Relaxed crystal structures

Ag4Zn3 (I4/mmm), relaxed in r2SCAN:
{"group": "I4/mmm", "cell": {"a": 2.894, "c": 26.495}, "sites": [["Ag", "4e", 0, 0, 0.1484], ["Ag", "4e", 0, 0, 0.4306], ["Zn", "2a", 0, 0, 0], ["Zn", "4e", 0, 0, 0.2821]]}

Ag3Hg2Zn2 (I4/mmm), relaxed in r2SCAN:
{"group": "I4/mmm", "cell": {"a": 3.112, "c": 25.807}, "sites": [["Ag", "2a", 0, 0, 0], ["Zn", "4e", 0, 0, 0.4386], ["Ag", "4e", 0, 0, 0.1235], ["Hg", "4e", 0, 0, 0.2955]]}

Ag3Au2Zn2 (R-3m), relaxed in r2SCAN:
{"group": "R-3m", "cell": {"a": 2.911, "c": 47.319}, "sites": [["Ag", "3a", 0, 0, 0], ["Ag", "6c", 0, 0, 0.2831], ["Zn", "6c", 0, 0, 0.429], ["Au", "6c", 0, 0, 0.1404]]}

RhPd6Ag7Zn6 (Cm), relaxed in r2SCAN:
{"group": "Cm", "cell": {"a": 9.202, "b": 5.845, "c": 11.246, "beta": 89.32}, "sites": [["Rh", "2a", -0.0081, 0, 0.0073], ["Ag", "2a", 0.4942, 0, 0.0001], ["Ag", "4b", 0.244, 0.2483, -0.0047], ["Pd", "2a", 0.188, 0, 0.2046], ["Pd", "2a", 0.6813, 0, 0.206], ["Zn", "4b", 0.4356, 0.2594, 0.1931], ["Pd", "2a", 0.4163, 0, 0.3852], ["Pd", "2a", 0.9146, 0, 0.3897], ["Zn", "4b", 0.6654, 0.2507, 0.3907], ["Pd", "2a", 0.6359, 0, 0.5779], ["Pd", "2a", 0.1357, 0, 0.5766], ["Zn", "4b", 0.887, 0.2512, 0.5799], ["Ag", "2a", 0.8141, 0, 0.7839], ["Ag", "2a", 0.3158, 0, 0.779], ["Ag", "4b", 0.0633, 0.2463, 0.79]]}

RhAg12Au7Zn8 (R3m), relaxed in r2SCAN:
{"group": "R3m", "cell": {"a": 5.81, "c": 47.068}, "sites": [["Ag", "3a", 0, 0, 0], ["Ag", "9b", 0.5006, 0.4994, 0.0001], ["Ag", "3a", 0, 0, 0.2829], ["Ag", "9b", 0.4999, 0.5001, 0.2827], ["Ag", "3a", 0, 0, 0.7187], ["Ag", "9b", 0.5002, 0.4998, 0.7171], ["Zn", "3a", 0, 0, 0.4296], ["Zn", "9b", 0.5063, 0.4937, 0.4303], ["Zn", "3a", 0, 0, 0.57], ["Zn", "9b", 0.5012, 0.4988, 0.5704], ["Rh", "3a", 0, 0, 0.1391], ["Au", "9b", 0.5001, 0.4999, 0.1407], ["Au", "3a", 0, 0, 0.8598], ["Au", "9b", 0.4984, 0.5016, 0.8583]]}

Ag3Zn (P63/mmc), relaxed in r2SCAN:
{"group": "P6_3/mmc", "cell": {"a": 5.723, "c": 4.64}, "sites": [["Zn", "2c", "1/3", "2/3", 0.25], ["Ag", "6h", 0.8313, 0.6626, 0.25]]}

Ag3Zn (P-6m2), relaxed in r2SCAN:
{"group": "P-6m2", "cell": {"a": 2.889, "c": 9.16}, "sites": [["Zn", "1a", 0, 0, 0], ["Ag", "2h", "1/3", "2/3", 0.2386], ["Ag", "1b", 0, 0, 0.5]]}

Ag3Zn (Pm-3m), relaxed in r2SCAN:
{"group": "Pm-3m", "cell": {"a": 4.038}, "sites": [["Zn", "1a", 0, 0, 0], ["Ag", "3c", 0, 0.5, 0.5]]}

IrAg12Au7Zn8 (R3m), relaxed in r2SCAN:
{"group": "R3m", "cell": {"a": 5.808, "c": 47.138}, "sites": [["Ag", "3a", 0, 0, 0], ["Ag", "9b", 0.5007, 0.4993, 0.0001], ["Ag", "3a", 0, 0, 0.2831], ["Ag", "9b", 0.4998, 0.5002, 0.2828], ["Ag", "3a", 0, 0, 0.7188], ["Ag", "9b", 0.5001, 0.4999, 0.717], ["Zn", "3a", 0, 0, 0.4293], ["Zn", "9b", 0.5053, 0.4947, 0.4302], ["Zn", "3a", 0, 0, 0.5699], ["Zn", "9b", 0.5017, 0.4983, 0.5706], ["Ir", "3a", 0, 0, 0.1387], ["Au", "9b", 0.5, 0.5, 0.1409], ["Au", "3a", 0, 0, 0.8604], ["Au", "9b", 0.4983, 0.5017, 0.8584]]}

IrAg53Au6Zn20 (R3m), relaxed in r2SCAN:
{"group": "R3m", "cell": {"a": 5.748, "c": 138.282}, "sites": [["Ir", "3a", 0, 0, 0.0006], ["Au", "9b", 0.4996, 0.5004, -0.0001], ["Zn", "3a", 0, 0, 0.3488], ["Zn", "9b", 0.5054, 0.4946, 0.3484], ["Ag", "3a", 0, 0, 0.6971], ["Ag", "9b", 0.5005, 0.4995, 0.6978], ["Ag", "3a", 0, 0, 0.0482], ["Ag", "9b", 0.5, 0.5, 0.0484], ["Zn", "3a", 0, 0, 0.3985], ["Ag", "9b", 0.4992, 0.5008, 0.3988], ["Zn", "3a", 0, 0, 0.7489], ["Ag", "9b", 0.5002, 0.4998, 0.7489], ["Zn", "3a", 0, 0, 0.0989], ["Ag", "9b", 0.4999, 0.5001, 0.0989], ["Zn", "3a", 0, 0, 0.4491], ["Ag", "9b", 0.4999, 0.5001, 0.449], ["Zn", "3a", 0, 0, 0.7992], ["Ag", "9b", 0.4999, 0.5001, 0.7991], ["Zn", "3a", 0, 0, 0.1492], ["Ag", "9b", 0.5, 0.5, 0.1493], ["Zn", "3a", 0, 0, 0.4994], ["Ag", "9b", 0.5, 0.5, 0.4994], ["Zn", "3a", 0, 0, 0.8494], ["Ag", "9b", 0.5001, 0.4999, 0.8495], ["Zn", "3a", 0, 0, 0.1995], ["Ag", "9b", 0.5, 0.5, 0.1996], ["Zn", "3a", 0, 0, 0.5498], ["Ag", "9b", 0.5001, 0.4999, 0.5497], ["Zn", "3a", 0, 0, 0.8997], ["Ag", "9b", 0.4998, 0.5002, 0.8998], ["Zn", "3a", 0, 0, 0.2501], ["Ag", "9b", 0.5008, 0.4992, 0.2498], ["Ag", "3a", 0, 0, 0.6005], ["Ag", "9b", 0.5007, 0.4993, 0.6002], ["Ag", "3a", 0, 0, 0.9509], ["Ag", "9b", 0.499, 0.501, 0.951], ["Zn", "3a", 0, 0, 0.3004], ["Zn", "9b", 0.4998, 0.5002, 0.3], ["Ag", "3a", 0, 0, 0.6491], ["Au", "9b", 0.4982, 0.5018, 0.649]]}
